Relaxed structures: P-6m2 TaN(10-10) on Fm-3m Al(111)

5 cells of TaN(10-10) on 6 of Al(111), with [0001] along [10-1]; the film is strained by −0.2% and −2.4% in the plane and +0.6% along its normal. The learned potential PET-MAD placed the film on the substrate, for up to three pairs of terminations. DFT then relaxed up to 6 Å on each side of the interface, with the rest of the substrate held and the rest of the film rigid, and the same atoms of each slab alone.

The interface (36 Al, 25 N and 25 Ta atoms), relaxed in r2SCAN+rVV10:
86
Lattice="2.8127 0 0 0 14.6152 0 0 0 38.4" pbc="T T F"
Al 1.405 0.803 7
Al 2.811 3.239 7
Al 1.405 5.675 7
Al 2.811 8.111 7
Al 1.405 10.546 7
Al 2.811 12.982 7
Al 0.002 1.62 9.318
Al 1.408 4.056 9.318
Al 0.002 6.492 9.318
Al 1.408 8.927 9.318
Al 0.002 11.363 9.318
Al 1.408 13.799 9.318
Al 0 0 11.615
Al 1.406 2.436 11.615
Al 0 4.872 11.615
Al 1.406 7.308 11.615
Al 0 9.744 11.615
Al 1.406 12.179 11.615
Al 1.406 0.812 13.911
Al 0 3.248 13.911
Al 1.406 5.684 13.911
Al 0 8.12 13.911
Al 1.406 10.555 13.911
Al 0 12.991 13.911
Al 1.411 3.977 16.049
Al 0.001 6.527 16.126
Al 2.811 1.609 16.263
Al 1.409 8.913 16.326
Al 2.808 11.352 16.305
Al 1.402 13.814 16.311
Al 0.012 4.826 18.085
Al 1.418 2.666 18.618
Al 1.42 7.017 18.627
Al 1.384 12.168 18.632
Al 2.784 0.164 18.669
Al 2.807 9.409 18.689
N 1.454 0.392 20.392
N 1.45 9.251 20.411
N 1.444 3.29 20.495
N 1.443 6.325 20.485
N 1.447 12.112 20.534
Ta 0.041 1.873 21.227
Ta 0.038 4.811 21.151
Ta 0.039 7.752 21.219
Ta 0.042 10.678 21.249
Ta 0.043 13.565 21.235
N 1.447 1.883 22.924
N 1.446 4.813 22.885
N 1.446 7.741 22.922
N 1.447 10.659 22.941
N 1.448 13.584 22.936
Ta 0.041 0.427 23.781
Ta 0.04 3.356 23.763
Ta 0.04 6.27 23.762
Ta 0.04 9.195 23.783
Ta 0.041 12.122 23.79
N 1.446 0.428 25.48
N 1.446 3.352 25.48
N 1.446 6.275 25.48
N 1.446 9.198 25.48
N 1.446 12.121 25.48
Ta 0.04 1.89 26.333
Ta 0.04 4.813 26.333
Ta 0.04 7.736 26.333
Ta 0.04 10.659 26.333
Ta 0.04 13.582 26.333
N 1.444 1.889 28.022
N 1.444 4.812 28.022
N 1.444 7.735 28.022
N 1.444 10.658 28.022
N 1.444 13.581 28.022
Ta 0.042 0.428 28.877
Ta 0.042 3.351 28.877
Ta 0.042 6.274 28.877
Ta 0.042 9.197 28.877
Ta 0.042 12.12 28.877
N 1.445 0.43 30.567
N 1.445 3.353 30.567
N 1.445 6.276 30.567
N 1.445 9.199 30.567
N 1.445 12.122 30.567
Ta 0.041 1.892 31.423
Ta 0.041 4.815 31.423
Ta 0.041 7.738 31.423
Ta 0.041 10.661 31.423
Ta 0.041 13.584 31.423

The strained slab of P-6m2 TaN(10-10) alone (25 N and 25 Ta atoms), relaxed in r2SCAN+rVV10:
50
Lattice="2.8127 0 0 0 14.6152 0 0 0 24" pbc="T T F"
N 1.448 0.447 6.565
N 1.448 3.37 6.565
N 1.448 6.293 6.565
N 1.448 9.216 6.565
N 1.448 12.139 6.565
Ta 0.042 1.909 7.176
Ta 0.042 4.832 7.176
Ta 0.042 7.755 7.176
Ta 0.042 10.678 7.176
Ta 0.042 13.601 7.176
N 1.448 1.909 8.935
N 1.448 4.832 8.935
N 1.448 7.755 8.935
N 1.448 10.678 8.935
N 1.448 13.601 8.935
Ta 0.041 0.447 9.781
Ta 0.041 3.37 9.781
Ta 0.041 6.293 9.781
Ta 0.042 9.216 9.781
Ta 0.041 12.14 9.781
N 1.447 0.448 11.492
N 1.447 3.371 11.492
N 1.447 6.294 11.492
N 1.447 9.217 11.492
N 1.447 12.14 11.492
Ta 0.041 1.909 12.345
Ta 0.041 4.832 12.345
Ta 0.041 7.755 12.345
Ta 0.041 10.678 12.345
Ta 0.041 13.601 12.345
N 1.445 1.908 14.035
N 1.445 4.831 14.035
N 1.445 7.754 14.035
N 1.445 10.677 14.035
N 1.445 13.6 14.035
Ta 0.043 0.448 14.889
Ta 0.043 3.371 14.889
Ta 0.043 6.294 14.889
Ta 0.043 9.217 14.889
Ta 0.043 12.14 14.889
N 1.446 0.45 16.579
N 1.446 3.373 16.579
N 1.446 6.296 16.579
N 1.446 9.219 16.579
N 1.446 12.142 16.579
Ta 0.042 1.911 17.436
Ta 0.042 4.834 17.436
Ta 0.042 7.757 17.436
Ta 0.042 10.68 17.436
Ta 0.042 13.603 17.436
